Relaxed structures: I4/mcm Ta2Ni(211) on Fm-3m TaN(100)

2 cells of Ta2Ni(211) on 8 of TaN(100), with [11-3] along [010]; the film is strained by +3.8% and −3.3% in the plane and +0.4% along its normal. The learned potential PET-MAD placed the film on the substrate, for up to three pairs of terminations. DFT then relaxed up to 6 Å on each side of the interface, with the rest of the substrate held and the rest of the film rigid, and the same atoms of each slab alone.

The interface (48 N, 20 Ni and 88 Ta atoms), relaxed in r2SCAN+rVV10:
156
Lattice="-6.2063 6.2063 0 -3.1032 -9.3095 0 0 0 38.4" pbc="T T F"
N -3.381 -6.307 6.834
N -6.484 -3.204 6.834
N -3.381 -3.204 6.834
N -6.484 -0.101 6.834
N -3.381 -0.101 6.834
N -0.277 -0.101 6.834
N -6.484 3.003 6.834
N -3.381 3.003 6.834
Ta -4.934 -4.759 7.195
Ta -1.831 -4.759 7.195
Ta -8.037 -1.655 7.195
Ta -4.934 -1.655 7.195
Ta -1.831 -1.655 7.195
Ta -4.934 1.448 7.195
Ta -1.831 1.448 7.195
Ta -4.934 4.551 7.195
Ta -3.341 -6.285 9.12
Ta -6.444 -3.182 9.12
Ta -3.341 -3.182 9.12
Ta -6.444 -0.078 9.12
Ta -3.341 -0.078 9.12
Ta -0.238 -0.078 9.12
Ta -6.444 3.025 9.12
Ta -3.341 3.025 9.12
N -4.892 -4.73 9.372
N -1.789 -4.73 9.372
N -7.995 -1.627 9.372
N -4.892 -1.627 9.372
N -1.789 -1.627 9.372
N -4.892 1.476 9.372
N -1.789 1.476 9.372
N -4.892 4.58 9.372
N -3.404 -6.299 11.375
N -6.507 -3.196 11.375
N -3.404 -3.196 11.375
N -6.507 -0.093 11.375
N -3.404 -0.093 11.375
N -0.301 -0.093 11.375
N -6.507 3.011 11.375
N -3.404 3.011 11.375
Ta -4.947 -4.744 11.586
Ta -1.844 -4.744 11.586
Ta -8.05 -1.641 11.586
Ta -4.947 -1.641 11.586
Ta -1.844 -1.641 11.586
Ta -4.947 1.462 11.586
Ta -1.844 1.462 11.586
Ta -4.947 4.565 11.586
Ta -3.324 -6.362 13.591
Ta -6.552 -3.308 13.587
Ta -3.317 -3.03 13.556
Ta -3.38 -0.129 13.605
Ta -6.48 0.022 13.577
Ta -0.224 0.046 13.569
Ta -6.546 2.948 13.577
Ta -3.451 3.133 13.57
N -4.828 -4.721 13.691
N -5.034 -1.644 13.755
N -1.904 1.521 13.8
N -1.908 -4.726 13.87
N -7.914 -1.605 13.88
N -1.72 -1.543 13.851
N -4.888 1.497 13.881
N -5.079 4.554 13.864
N -3.406 -6.333 15.825
Ta -4.765 -4.642 15.848
N -6.488 -3.24 15.776
N -3.29 -3.028 15.762
N -0.277 -0.056 15.778
N -3.319 3.169 15.768
Ta -4.968 -1.63 15.925
N -3.411 -0.134 15.87
N -6.45 0.002 15.892
N -6.532 2.957 15.901
Ta -1.921 1.473 15.986
Ta -1.933 -4.74 16.1
Ta -8.027 -1.607 16.085
Ta -1.745 -1.612 16.115
Ta -4.845 1.552 16.095
Ta -4.992 4.537 16.074
N -4.999 -4.806 17.859
Ta -3.516 -3.262 17.959
Ta -6.616 -3.185 18.004
N -4.914 -1.615 18.048
Ta -0.357 0.247 17.985
Ta -3.435 2.902 18.018
Ta -6.639 -0.26 18.098
N -1.761 -1.538 18.243
N -1.806 1.663 18.225
Ta -6.397 3.064 18.209
N -1.865 -4.666 18.33
N -5.063 1.329 18.281
N -4.911 4.581 18.3
N -8.299 -1.415 18.412
Ta -3.345 -0.028 18.485
Ta -3.498 -6.027 18.895
Ta -5.186 -2.145 20.141
Ta -0.867 -1.022 20.256
Ta -7.188 -4.977 20.389
Ta -2.228 -3.845 20.441
Ta -5.557 0.898 20.372
Ta -2.176 1.933 20.514
Ta -8.14 -2.077 20.553
Ni -4.656 -4.671 20.857
Ni -6.125 3.097 21.109
Ta -3.387 -0.561 21.23
Ta -2.764 -6.079 22.135
Ni -6.351 -3.362 22.157
Ni -1.648 -1.969 22.36
Ta -4.225 1.806 22.64
Ta -5.889 -0.881 22.748
Ta -3.851 -3.142 22.85
Ta -1.195 0.671 22.789
Ta -5.37 4.75 22.946
Ta -5.482 -5.666 23.132
Ta -7.076 1.901 23.223
Ni -8.041 -2.063 23.359
Ni -3.365 -0.594 23.611
Ni -3.585 -7.021 24.577
Ni -5.159 0.696 24.688
Ta -6.171 -3.411 24.813
Ta -1.48 -1.919 24.876
Ta -3.196 -4.578 25.143
Ta -4.709 3.214 25.195
Ta -7.322 -0.497 25.301
Ta -2.625 1.1 25.338
Ta -8.953 -3.165 25.638
Ta -4.298 -1.613 25.638
Ni -5.328 -5.759 25.852
Ni -6.88 1.999 25.852
Ni -7.106 -4.481 27.019
Ni -2.451 -2.929 27.019
Ta -3.48 -7.077 27.268
Ta -5.031 0.681 27.268
Ta -6.67 -1.979 27.573
Ta -2.016 -0.428 27.573
Ta -4.61 -4.148 27.678
Ta -6.162 3.609 27.678
Ta -7.799 0.94 28.032
Ta -3.144 2.492 28.032
Ni -8.857 -3.181 28.226
Ni -4.202 -1.629 28.226
Ta -7.007 -4.507 29.569
Ta -2.353 -2.956 29.569
Ni -5.919 -0.362 29.557
Ni -1.264 1.19 29.557
Ta -4.082 -5.596 29.925
Ta -8.1 -1.519 29.941
Ta -3.445 0.032 29.941
Ta -5.633 2.162 29.925
Ta -5.133 -2.729 30.239
Ta -0.479 -1.177 30.239
Ni -7.785 0.932 30.622
Ni -3.13 2.483 30.622
Ni -3.375 -3.922 31.575
Ni -4.927 3.836 31.575

The slab of Fm-3m TaN(100) alone (48 N and 48 Ta atoms), relaxed in r2SCAN+rVV10:
96
Lattice="-6.2063 6.2063 0 -3.1032 -9.3095 0 0 0 25.6" pbc="T T F"
N -3.381 -6.307 7.047
N -6.484 -3.204 7.047
N -3.381 -3.204 7.047
N -6.484 -0.101 7.047
N -3.381 -0.101 7.047
N -0.277 -0.101 7.047
N -6.484 3.003 7.047
N -3.381 3.003 7.047
Ta -4.934 -4.759 7.408
Ta -1.831 -4.759 7.408
Ta -8.037 -1.655 7.408
Ta -4.934 -1.655 7.408
Ta -1.831 -1.655 7.408
Ta -4.934 1.448 7.408
Ta -1.831 1.448 7.408
Ta -4.934 4.551 7.408
Ta -3.341 -6.285 9.333
Ta -6.444 -3.182 9.333
Ta -3.341 -3.182 9.333
Ta -6.444 -0.078 9.333
Ta -3.341 -0.078 9.333
Ta -0.238 -0.078 9.333
Ta -6.444 3.025 9.333
Ta -3.341 3.025 9.333
N -4.892 -4.73 9.584
N -1.789 -4.73 9.584
N -7.995 -1.627 9.584
N -4.892 -1.627 9.584
N -1.789 -1.627 9.584
N -4.892 1.476 9.584
N -1.789 1.476 9.584
N -4.892 4.58 9.584
N -3.404 -6.299 11.588
N -6.507 -3.196 11.588
N -3.404 -3.196 11.588
N -6.507 -0.093 11.588
N -3.404 -0.093 11.588
N -0.301 -0.093 11.588
N -6.507 3.011 11.588
N -3.404 3.011 11.588
Ta -4.947 -4.744 11.799
Ta -1.844 -4.744 11.799
Ta -8.05 -1.641 11.799
Ta -4.947 -1.641 11.799
Ta -1.844 -1.641 11.799
Ta -4.947 1.462 11.799
Ta -1.844 1.462 11.799
Ta -4.947 4.565 11.799
Ta -3.199 -6.293 13.784
Ta -6.302 -3.19 13.785
Ta -3.505 -3.235 13.794
Ta -6.608 -0.132 13.793
Ta -3.199 -0.087 13.785
Ta -0.402 -0.132 13.794
Ta -6.302 3.017 13.784
Ta -3.505 2.971 13.794
N -4.919 -4.909 14.006
N -1.784 -4.62 14.002
N -8.022 -1.806 14.005
N -1.815 -1.805 14.006
N -4.887 -1.517 14.003
N -4.919 1.297 14.005
N -1.784 1.586 14.003
N -4.887 4.689 14.002
N -3.243 -6.29 16.028
N -6.348 -3.189 16.026
N -3.477 -3.23 16.028
N -6.584 -0.13 16.026
N -3.245 -0.086 16.028
N -0.375 -0.127 16.026
N -6.345 3.02 16.026
N -3.48 2.974 16.028
Ta -4.939 -4.883 16.207
Ta -1.782 -4.639 16.209
Ta -8.043 -1.778 16.206
Ta -1.833 -1.778 16.207
Ta -4.89 -1.538 16.21
Ta -4.942 1.323 16.205
Ta -1.785 1.567 16.21
Ta -4.888 4.669 16.209
Ta -3.369 -6.322 18.141
Ta -6.47 -3.214 18.14
Ta -3.346 -3.213 18.138
Ta -6.443 -0.11 18.137
Ta -3.365 -0.114 18.141
Ta -0.24 -0.112 18.137
Ta -6.474 2.99 18.14
Ta -3.342 2.996 18.138
N -4.908 -4.751 18.53
N -1.804 -4.781 18.532
N -4.906 -1.675 18.538
N -8.011 -1.648 18.527
N -1.806 -1.649 18.532
N -1.804 1.427 18.537
N -4.907 1.457 18.525
N -4.907 4.53 18.534

The strained slab of I4/mcm Ta2Ni(211) alone (20 Ni and 40 Ta atoms), relaxed in r2SCAN+rVV10:
60
Lattice="-6.2063 6.2063 0 -3.1032 -9.3095 0 0 0 25.6" pbc="T T F"
Ta -5.35 -2.164 7.11
Ta -0.695 -0.612 7.11
Ta -7.113 -4.985 7.408
Ta -2.458 -3.434 7.408
Ta -4.745 -7.076 7.478
Ta -6.296 0.681 7.478
Ta -8.113 -2.002 7.747
Ta -3.459 -0.45 7.747
Ni -4.611 -4.574 7.808
Ni -6.163 3.183 7.808
Ni -6.29 -3.326 9.096
Ni -1.635 -1.774 9.096
Ta -2.654 -5.893 9.185
Ta -4.206 1.865 9.185
Ta -5.821 -0.807 9.649
Ta -1.166 0.745 9.649
Ta -3.798 -2.979 9.794
Ta -5.349 4.779 9.794
Ta -5.449 -5.654 10.074
Ta -7 2.103 10.074
Ni -7.984 -2.016 10.325
Ni -3.329 -0.464 10.325
Ni -3.542 -6.948 11.481
Ni -5.094 0.81 11.481
Ta -6.122 -3.344 11.699
Ta -1.467 -1.793 11.699
Ta -3.114 -4.501 12.013
Ta -4.665 3.257 12.013
Ta -7.268 -0.384 12.183
Ta -2.613 1.167 12.183
Ta -8.902 -3.074 12.493
Ta -4.247 -1.522 12.493
Ni -5.278 -5.668 12.707
Ni -6.829 2.09 12.707
Ni -7.056 -4.39 13.874
Ni -2.401 -2.838 13.874
Ta -3.429 -6.986 14.123
Ta -4.981 0.772 14.123
Ta -6.62 -1.888 14.427
Ta -1.965 -0.337 14.427
Ta -4.56 -4.058 14.533
Ta -6.112 3.7 14.533
Ta -7.748 1.031 14.887
Ta -3.094 2.582 14.887
Ni -8.806 -3.09 15.08
Ni -4.151 -1.538 15.08
Ni -4.317 -8.029 16.412
Ta -6.957 -4.416 16.423
Ta -2.302 -2.865 16.423
Ni -5.868 -0.271 16.412
Ta -4.031 -5.505 16.78
Ta -8.05 -1.428 16.796
Ta -3.395 0.123 16.796
Ta -5.583 2.253 16.78
Ta -5.083 -2.638 17.093
Ta -0.428 -1.086 17.093
Ni -7.735 1.023 17.477
Ni -3.08 2.574 17.477
Ni -3.325 -3.831 18.43
Ni -4.876 3.927 18.43

The interface (48 N, 20 Ni and 88 Ta atoms), relaxed in r2SCAN+rVV10:
156
Lattice="-6.2063 6.2063 0 -3.1032 -9.3095 0 0 0 38.4" pbc="T T F"
N -3.381 -6.307 7.27
N -6.484 -3.204 7.27
N -3.381 -3.204 7.27
N -6.484 -0.101 7.27
N -3.381 -0.101 7.27
N -0.277 -0.101 7.27
N -6.484 3.003 7.27
N -3.381 3.003 7.27
Ta -4.934 -4.759 7.631
Ta -1.831 -4.759 7.631
Ta -8.037 -1.655 7.631
Ta -4.934 -1.655 7.631
Ta -1.831 -1.655 7.631
Ta -4.934 1.448 7.631
Ta -1.831 1.448 7.631
Ta -4.934 4.551 7.631
Ta -3.341 -6.285 9.557
Ta -6.444 -3.182 9.557
Ta -3.341 -3.182 9.557
Ta -6.444 -0.078 9.557
Ta -3.341 -0.078 9.557
Ta -0.238 -0.078 9.557
Ta -6.444 3.025 9.557
Ta -3.341 3.025 9.557
N -4.892 -4.73 9.808
N -1.789 -4.73 9.808
N -7.995 -1.627 9.808
N -4.892 -1.627 9.808
N -1.789 -1.627 9.808
N -4.892 1.476 9.808
N -1.789 1.476 9.808
N -4.892 4.58 9.808
N -3.404 -6.299 11.811
N -6.507 -3.196 11.811
N -3.404 -3.196 11.811
N -6.507 -0.093 11.811
N -3.404 -0.093 11.811
N -0.301 -0.093 11.811
N -6.507 3.011 11.811
N -3.404 3.011 11.811
Ta -4.947 -4.744 12.023
Ta -1.844 -4.744 12.023
Ta -8.05 -1.641 12.023
Ta -4.947 -1.641 12.023
Ta -1.844 -1.641 12.023
Ta -4.947 1.462 12.023
Ta -1.844 1.462 12.023
Ta -4.947 4.565 12.023
Ta -6.269 -0.076 13.993
Ta -3.509 -0.064 14.011
Ta -3.199 2.988 14.039
Ta -3.535 -6.29 14.12
N -1.817 -4.932 14.098
Ta -6.583 -3.163 14.104
Ta -3.232 -3.157 14.064
N -8.008 -1.415 14.104
N -1.782 -1.443 14.104
Ta -0.086 -0.049 14.067
Ta -6.62 2.993 14.062
N -4.903 4.387 14.069
N -4.926 -4.557 14.159
N -1.798 1.291 14.249
N -4.897 -1.754 14.296
N -4.902 1.619 14.264
Ta -1.846 -4.647 16.202
Ta -1.805 -1.759 16.18
Ta -7.969 -1.743 16.198
N -6.503 -0.066 16.192
N -3.302 -0.103 16.232
Ta -4.95 4.672 16.159
Ta -4.864 -4.891 16.296
N -3.469 -3.175 16.338
N -0.331 -0.064 16.319
N -6.399 2.993 16.303
N -3.441 3.027 16.31
N -3.266 -6.367 16.409
N -6.366 -3.225 16.375
Ta -1.843 1.527 16.445
Ta -4.916 -1.551 16.531
Ta -4.903 1.409 16.467
N -1.682 -4.75 18.247
N -5.035 4.554 18.198
N -7.926 -1.765 18.343
N -1.906 -1.501 18.278
N -4.665 -4.88 18.457
Ta -3.569 -0.041 18.491
Ta -6.457 -3.453 18.614
Ta -3.269 -3.201 18.591
N -1.821 1.495 18.579
N -5.055 1.65 18.588
Ta -3.364 3.125 18.609
N -4.963 -1.81 18.689
Ta -0.262 -0.088 18.654
Ta -6.609 3.207 18.731
Ta -2.997 -6.325 18.804
Ta -6.327 -0.115 18.809
Ni -2.368 -1.314 20.27
Ni -7.657 -2.386 20.383
Ta -4.344 -4.955 20.637
Ta -2.147 1.424 20.704
Ta -5.183 2.058 20.718
Ta -4.969 -2.195 20.847
Ta -6.392 5.435 21.317
Ta -6.853 -4.949 21.421
Ta -1.992 -3.572 21.406
Ta -7.033 -0.09 21.364
Ni -4.189 0.001 21.357
Ni -3.066 -7.373 21.602
Ni -4.871 -6.23 22.795
Ta -2.615 -1.164 22.92
Ta -7.348 -2.579 23.023
Ni -6.408 1.586 22.979
Ta -4.428 -3.692 23.312
Ta -3.816 1.777 23.393
Ta -5.899 3.979 23.472
Ta -2.424 -5.87 23.583
Ta -5.421 -0.827 23.766
Ta -0.863 0.781 23.79
Ni -6.542 -4.96 24.02
Ni -1.934 -3.394 24.044
Ni -8.285 -3.659 25.228
Ni -3.644 -2.117 25.202
Ta -4.691 -6.273 25.415
Ta -6.204 1.468 25.46
Ta -7.879 -1.189 25.767
Ta -3.225 0.363 25.767
Ta -5.8 -3.323 25.894
Ta -1.145 -1.771 25.894
Ta -2.803 -4.447 26.219
Ta -4.354 3.311 26.219
Ni -5.392 -0.847 26.419
Ni -0.737 0.705 26.419
Ni -7.162 0.433 27.607
Ni -2.508 1.984 27.607
Ta -8.185 -3.701 27.845
Ta -3.531 -2.149 27.845
Ta -5.183 -4.817 28.157
Ta -6.735 2.941 28.157
Ta -3.124 -6.985 28.254
Ta -4.675 0.773 28.254
Ta -6.294 -1.889 28.629
Ta -1.639 -0.338 28.629
Ni -2.716 -4.469 28.789
Ni -4.268 3.289 28.789
Ni -4.404 -3.191 30.127
Ta -7.116 0.41 30.147
Ta -2.461 1.962 30.147
Ni -5.956 4.567 30.127
Ta -8.748 -2.213 30.446
Ta -4.093 -0.661 30.446
Ta -6.584 -4.379 30.52
Ta -1.929 -2.827 30.52
Ta -3.671 -5.588 30.797
Ta -5.223 2.17 30.797
Ni -6.301 -1.866 31.152
Ni -1.646 -0.315 31.152

The strained slab of I4/mcm Ta2Ni(211) alone (20 Ni and 40 Ta atoms), relaxed in r2SCAN+rVV10:
60
Lattice="-6.2063 6.2063 0 -3.1032 -9.3095 0 0 0 24" pbc="T T F"
Ni -7.485 -2.467 6.659
Ni -2.83 -0.915 6.659
Ta -3.85 -4.983 7.005
Ta -5.402 2.774 7.005
Ta -7.16 0.007 7.248
Ta -2.505 1.559 7.248
Ta -4.994 -2.194 7.281
Ta -0.339 -0.643 7.281
Ta -6.614 -4.777 7.614
Ta -1.959 -3.225 7.614
Ni -3.132 -7.405 7.662
Ni -4.683 0.352 7.662
Ni -4.82 -6.111 8.996
Ni -6.372 1.647 8.996
Ta -7.422 -2.481 9.17
Ta -2.767 -0.929 9.17
Ta -4.379 -3.589 9.535
Ta -5.93 4.169 9.535
Ta -2.329 -5.783 9.658
Ta -3.881 1.975 9.658
Ta -5.548 -0.673 9.968
Ta -0.894 0.878 9.968
Ni -6.541 -4.812 10.213
Ni -1.886 -3.261 10.213
Ni -8.316 -3.536 11.387
Ni -3.661 -1.984 11.387
Ta -4.697 -6.135 11.599
Ta -6.249 1.623 11.599
Ta -7.9 -1.054 11.934
Ta -3.245 0.497 11.934
Ta -5.821 -3.188 12.06
Ta -1.166 -1.637 12.06
Ta -2.824 -4.312 12.386
Ta -4.375 3.446 12.386
Ni -3.861 -8.47 12.585
Ni -5.413 -0.712 12.585
Ni -7.183 0.567 13.773
Ni -2.528 2.119 13.773
Ta -8.206 -3.566 14.011
Ta -3.552 -2.014 14.011
Ta -5.204 -4.682 14.324
Ta -6.756 3.076 14.324
Ta -3.145 -6.85 14.421
Ta -4.696 0.908 14.421
Ta -6.315 -1.755 14.795
Ta -1.66 -0.203 14.795
Ni -2.737 -4.335 14.956
Ni -4.289 3.423 14.956
Ni -4.425 -3.056 16.294
Ta -7.137 0.545 16.313
Ta -2.482 2.096 16.313
Ni -5.977 4.702 16.294
Ta -8.768 -2.078 16.613
Ta -4.114 -0.526 16.613
Ta -6.605 -4.244 16.686
Ta -1.95 -2.693 16.686
Ta -3.692 -5.453 16.963
Ta -5.244 2.305 16.963
Ni -6.322 -1.732 17.319
Ni -1.667 -0.18 17.319

The interface (48 N, 20 Ni and 88 Ta atoms), relaxed in r2SCAN+rVV10:
156
Lattice="-6.2063 6.2063 0 -3.1032 -9.3095 0 0 0 38.4" pbc="T T F"
N -3.381 -6.307 7.252
N -6.484 -3.204 7.252
N -3.381 -3.204 7.252
N -6.484 -0.101 7.252
N -3.381 -0.101 7.252
N -0.277 -0.101 7.252
N -6.484 3.003 7.252
N -3.381 3.003 7.252
Ta -4.934 -4.759 7.613
Ta -1.831 -4.759 7.613
Ta -8.037 -1.655 7.613
Ta -4.934 -1.655 7.613
Ta -1.831 -1.655 7.613
Ta -4.934 1.448 7.613
Ta -1.831 1.448 7.613
Ta -4.934 4.551 7.613
Ta -3.341 -6.285 9.539
Ta -6.444 -3.182 9.539
Ta -3.341 -3.182 9.539
Ta -6.444 -0.078 9.539
Ta -3.341 -0.078 9.539
Ta -0.238 -0.078 9.539
Ta -6.444 3.025 9.539
Ta -3.341 3.025 9.539
N -4.892 -4.73 9.79
N -1.789 -4.73 9.79
N -7.995 -1.627 9.79
N -4.892 -1.627 9.79
N -1.789 -1.627 9.79
N -4.892 1.476 9.79
N -1.789 1.476 9.79
N -4.892 4.58 9.79
N -3.404 -6.299 11.793
N -6.507 -3.196 11.793
N -3.404 -3.196 11.793
N -6.507 -0.093 11.793
N -3.404 -0.093 11.793
N -0.301 -0.093 11.793
N -6.507 3.011 11.793
N -3.404 3.011 11.793
Ta -4.947 -4.744 12.005
Ta -1.844 -4.744 12.005
Ta -8.05 -1.641 12.005
Ta -4.947 -1.641 12.005
Ta -1.844 -1.641 12.005
Ta -4.947 1.462 12.005
Ta -1.844 1.462 12.005
Ta -4.947 4.565 12.005
Ta -3.18 -6.27 14.029
Ta -6.33 2.989 14.001
Ta -3.558 2.983 14.015
N -4.944 -4.948 14.091
Ta -6.3 -3.171 14.131
Ta -3.541 -3.213 14.088
N -8.031 -1.825 14.096
N -1.863 -1.819 14.073
N -4.91 -1.43 14.06
Ta -6.625 -0.052 14.051
Ta -0.455 -0.09 14.065
Ta -3.238 -0.024 14.056
N -1.787 1.684 14.083
N -4.913 4.757 14.068
N -1.825 -4.555 14.243
N -4.955 1.319 14.308
Ta -4.953 4.45 16.146
Ta -4.951 -4.664 16.202
Ta -4.86 -1.702 16.172
Ta -8.02 -1.504 16.218
Ta -1.875 -1.546 16.17
Ta -1.832 1.381 16.183
N -6.566 3.023 16.216
N -3.441 -6.282 16.269
N -0.216 -0.082 16.295
N -3.329 3.005 16.255
Ta -1.814 -4.828 16.42
N -6.523 -3.156 16.379
N -3.337 -3.238 16.37
N -6.397 -0.122 16.399
N -3.428 -0.048 16.371
Ta -4.965 1.464 16.52
N -1.878 -1.686 18.199
N -4.907 4.624 18.17
N -4.915 -1.645 18.31
N -1.875 1.439 18.32
N -4.931 -4.747 18.364
N -8.132 -1.571 18.366
Ta -6.338 2.864 18.407
Ta -0.271 0.042 18.543
N -1.898 -4.771 18.617
Ta -3.517 2.884 18.558
Ta -6.41 -3.245 18.718
Ta -6.567 -0.211 18.809
N -4.913 1.24 18.783
Ta -3.473 -3.12 18.901
Ta -3.345 -0.216 18.907
Ta -3.524 -6.225 18.978
Ni -1.365 -1.937 19.979
Ni -5.069 4.616 20.017
Ni -5.355 -1.63 20.673
Ta -1.737 -4.461 20.812
Ni -0.637 0.015 20.985
Ta -4.927 1.216 20.974
Ta -6.226 -5.768 21.31
Ta -3.408 -6.923 21.573
Ta -7.429 -2.852 21.593
Ta -2.996 -1.281 21.597
Ta -4.41 -3.916 21.739
Ni -6.99 -0.336 21.845
Ta -6.164 3.756 22.008
Ni -2.494 1.15 22.055
Ni -2.582 -5.254 23.221
Ni -4.202 2.43 23.251
Ta -5.211 -1.667 23.404
Ta -0.522 -0.126 23.546
Ta -6.844 -4.347 23.837
Ta -2.251 -2.788 23.81
Ta -6.342 1.218 23.812
Ta -4.79 -6.486 23.968
Ta -7.943 -1.394 24.222
Ta -3.348 0.165 24.265
Ni -4.359 -3.99 24.42
Ni -5.901 3.72 24.503
Ni -6.097 -2.734 25.659
Ni -1.443 -1.182 25.659
Ta -2.476 -5.329 25.875
Ta -4.028 2.429 25.875
Ta -4.136 -7.999 26.2
Ta -5.688 -0.242 26.2
Ta -8.263 -3.927 26.327
Ta -3.608 -2.375 26.327
Ta -5.274 -5.048 26.621
Ta -6.825 2.71 26.621
Ni -7.861 -1.461 26.865
Ni -3.206 0.09 26.865
Ni -3.426 -6.381 28.036
Ni -4.977 1.377 28.036
Ta -5.999 -2.749 28.272
Ta -1.345 -1.197 28.272
Ta -2.99 -3.871 28.575
Ta -4.542 3.887 28.575
Ta -7.148 0.169 28.677
Ta -2.493 1.72 28.677
Ni -5.164 -5.076 29.193
Ta -8.8 -2.481 29.15
Ta -4.145 -0.93 29.15
Ni -6.715 2.682 29.193
Ni -6.849 -3.799 30.537
Ni -2.195 -2.248 30.537
Ta -3.366 -6.386 30.573
Ta -4.918 1.372 30.573
Ta -6.619 -1.278 30.834
Ta -1.965 0.274 30.834
Ta -4.373 -3.39 30.901
Ta -5.925 4.368 30.901
Ta -6.112 -6.197 31.199
Ta -7.664 1.561 31.199

The strained slab of I4/mcm Ta2Ni(211) alone (20 Ni and 40 Ta atoms), relaxed in r2SCAN+rVV10:
60
Lattice="-6.2063 6.2063 0 -3.1032 -9.3095 0 0 0 25.6" pbc="T T F"
Ni -1.117 -2.17 7.088
Ni -4.981 4.803 7.14
Ni -0.598 -0.013 8.099
Ni -5.252 -1.557 8.193
Ta -6.273 -5.673 8.522
Ta -1.642 -4.163 8.514
Ta -3.38 -6.871 8.765
Ta -7.431 -2.803 8.813
Ta -2.759 -1.283 8.767
Ta -4.927 0.895 8.77
Ta -4.367 -3.878 9.134
Ni -7.105 -0.304 9.22
Ni -2.438 1.229 9.181
Ta -5.966 3.861 9.166
Ni -2.595 -5.226 10.547
Ni -4.135 2.531 10.528
Ta -5.188 -1.588 10.699
Ta -0.537 -0.032 10.72
Ta -6.794 -4.249 11.062
Ta -2.153 -2.709 11.054
Ta -4.751 -6.443 11.178
Ta -6.311 1.316 11.2
Ta -7.968 -1.335 11.518
Ta -3.317 0.209 11.501
Ni -4.305 -3.918 11.732
Ni -5.853 3.834 11.749
Ni -6.071 -2.653 12.926
Ni -1.416 -1.101 12.926
Ta -2.449 -5.248 13.142
Ta -4.001 2.51 13.142
Ta -4.109 -7.919 13.467
Ta -5.661 -0.161 13.467
Ta -8.236 -3.846 13.594
Ta -3.581 -2.295 13.594
Ta -5.247 -4.967 13.888
Ta -6.799 2.791 13.888
Ni -7.834 -1.381 14.132
Ni -3.179 0.171 14.132
Ni -3.399 -6.3 15.303
Ni -4.95 1.457 15.303
Ta -5.972 -2.668 15.539
Ta -1.318 -1.117 15.539
Ta -2.963 -3.79 15.842
Ta -4.515 3.968 15.842
Ta -7.121 0.25 15.944
Ta -2.466 1.801 15.944
Ta -8.773 -2.401 16.417
Ta -4.118 -0.849 16.417
Ni -5.137 -4.995 16.46
Ni -6.689 2.763 16.46
Ta -3.34 -6.306 17.84
Ni -6.823 -3.719 17.804
Ni -2.168 -2.167 17.804
Ta -4.891 1.452 17.84
Ta -6.593 -1.197 18.1
Ta -1.938 0.354 18.1
Ta -4.346 -3.309 18.168
Ta -5.898 4.448 18.168
Ta -6.085 -6.116 18.465
Ta -7.637 1.641 18.465
